Relaxed surfaces of Zr2CN (R-3m)

Miller indices refer to the conventional cell with roughly a = 3.3 Å, c = 16.0 Å. A slab's termination, or an adsorbate's site, needn't be the most stable one. Unless it was free, the lattice is the bulk crystal's, which may come from another functional.

A (10-14) slab (7 C, 7 N and 14 Zr atoms), relaxed in PBEsol:
28
Lattice="3.2631 0 0 0 6.5243 0 0 0 28.8525" pbc="T T F"
N 1.632 1.64 7.523
C 1.632 4.881 7.503
Zr 0 0 7.598
Zr 0 3.265 7.626
C 0 0 9.785
Zr 1.632 1.617 9.841
N 0 3.265 9.762
Zr 1.632 4.912 9.84
Zr 0 0.011 12.108
C 1.632 1.633 12.138
Zr 0 3.254 12.119
N 1.632 4.896 12.138
N 0 0.002 14.426
Zr 1.632 1.639 14.418
C 0 3.264 14.426
Zr 1.632 4.889 14.435
N 1.632 1.632 16.714
Zr 0 3.274 16.733
C 1.632 4.894 16.714
Zr 0 6.517 16.744
Zr 1.632 1.616 19.012
Zr 1.632 4.911 19.012
C 0 0.004 19.067
N 0 3.263 19.091
Zr 0 3.263 21.226
Zr 0 0.003 21.255
C 1.632 1.647 21.35
N 1.632 4.888 21.329

A (10-17) slab (14 C, 14 N and 28 Zr atoms), relaxed in PBEsol:
56
Lattice="6.5261 0 0 -1.6315 8.4762 0 0 0 27.4301" pbc="T T F"
N 0.001 4.69 7.666
Zr 1.544 3.365 8.031
Zr 4.983 3.367 8.035
C 3.263 1.845 8.386
C 0.001 1.859 8.436
Zr 1.643 0.327 8.985
Zr 4.886 0.327 8.986
N 1.646 7.277 9.316
N 4.876 7.268 9.298
Zr -0.002 5.673 9.551
Zr 3.266 5.743 9.767
C 1.633 4.079 10.125
C 4.895 4.083 10.129
Zr 3.26 2.558 10.62
Zr 0.001 2.538 10.667
N 1.637 0.931 11.034
N 4.892 0.935 11.026
Zr 1.618 7.835 11.547
Zr 4.912 7.83 11.549
C 0 6.268 11.919
C 3.265 6.273 11.909
Zr 1.621 4.722 12.372
Zr 4.907 4.719 12.355
N 0 3.156 12.849
N 3.264 3.154 12.815
Zr 1.631 1.561 13.255
Zr 4.892 1.572 13.288
C 3.264 0.001 13.716
C 6.525 -0.001 13.714
Zr 3.266 6.904 14.143
Zr 0 6.915 14.175
N 1.632 5.32 14.581
N 4.893 5.322 14.615
Zr 0.011 3.755 15.058
Zr 3.251 3.758 15.076
C 1.631 2.209 15.511
C 4.893 2.203 15.521
Zr 0.014 0.642 15.883
Zr 3.245 0.646 15.881
N -0.005 7.545 16.396
N 3.266 7.542 16.404
Zr 1.631 5.938 16.763
Zr 4.898 5.918 16.81
C -0.001 4.397 17.305
C 3.262 4.393 17.301
Zr 4.892 2.733 17.663
Zr 1.633 2.803 17.879
N -0.015 1.2 18.115
N 3.281 1.208 18.132
Zr -0.012 8.149 18.446
Zr 3.272 8.149 18.444
C 1.631 6.617 18.994
C 4.895 6.631 19.044
Zr 0.087 5.111 19.399
Zr 3.175 5.109 19.395
N 1.63 3.786 19.764

A (20-25) slab (16 C, 16 N and 32 Zr atoms), relaxed in PBEsol:
64
Lattice="6.5261 0 0 -1.6315 11.6473 0 0 0 25.3382" pbc="T T F"
N 0 7.694 7.637
Zr 1.542 9.008 7.956
Zr 4.984 9.007 7.955
C 3.263 10.54 8.141
C 0 10.537 8.221
Zr -0.011 0.482 8.618
Zr 3.273 0.484 8.619
N 1.631 2.041 8.834
N 4.895 2.034 8.857
Zr 0.001 3.584 9.247
Zr 3.261 3.594 9.258
C 1.643 5.173 9.422
C 4.882 5.176 9.418
Zr -0.002 6.755 9.572
Zr 3.264 6.736 9.787
N 1.632 8.466 10.017
N 4.895 8.466 10.015
Zr -0.001 10.063 10.504
Zr 3.264 10.054 10.461
C 3.268 0.006 10.745
C 6.52 0.007 10.745
Zr 1.63 1.574 11.138
Zr 4.896 1.572 11.128
N 0.002 3.194 11.341
N 3.26 3.194 11.348
Zr 1.614 4.811 11.723
Zr 4.911 4.802 11.725
C -0.001 6.407 11.944
C 3.262 6.396 11.94
Zr 1.618 7.975 12.301
Zr 4.906 7.975 12.301
N 3.262 9.593 12.649
N 0.001 9.592 12.69
Zr 1.645 11.21 13.037
Zr 4.883 11.21 13.037
C 1.632 1.142 13.399
C 4.896 1.131 13.394
Zr -0.016 2.736 13.614
Zr 3.281 2.727 13.615
N 1.634 4.343 13.99
N 4.892 4.344 13.997
Zr -0.002 5.965 14.21
Zr 3.264 5.964 14.201
C 1.626 7.532 14.593
C 4.9 7.531 14.593
Zr 3.264 9.122 14.834
Zr -0.001 9.131 14.877
N 1.631 10.719 15.321
N 4.894 10.719 15.323
Zr 1.63 0.801 15.551
Zr 4.897 0.783 15.766
C 0.013 2.362 15.92
C 3.251 2.365 15.916
Zr 1.634 3.944 16.08
Zr 4.894 3.954 16.091
N -0.001 5.504 16.481
N 3.264 5.497 16.504
Zr 1.621 7.053 16.719
Zr 4.906 7.056 16.72
C 3.263 8.648 17.117
C 0 8.645 17.198
Zr 1.721 10.177 17.383
Zr 4.805 10.178 17.383
N 3.263 11.491 17.701
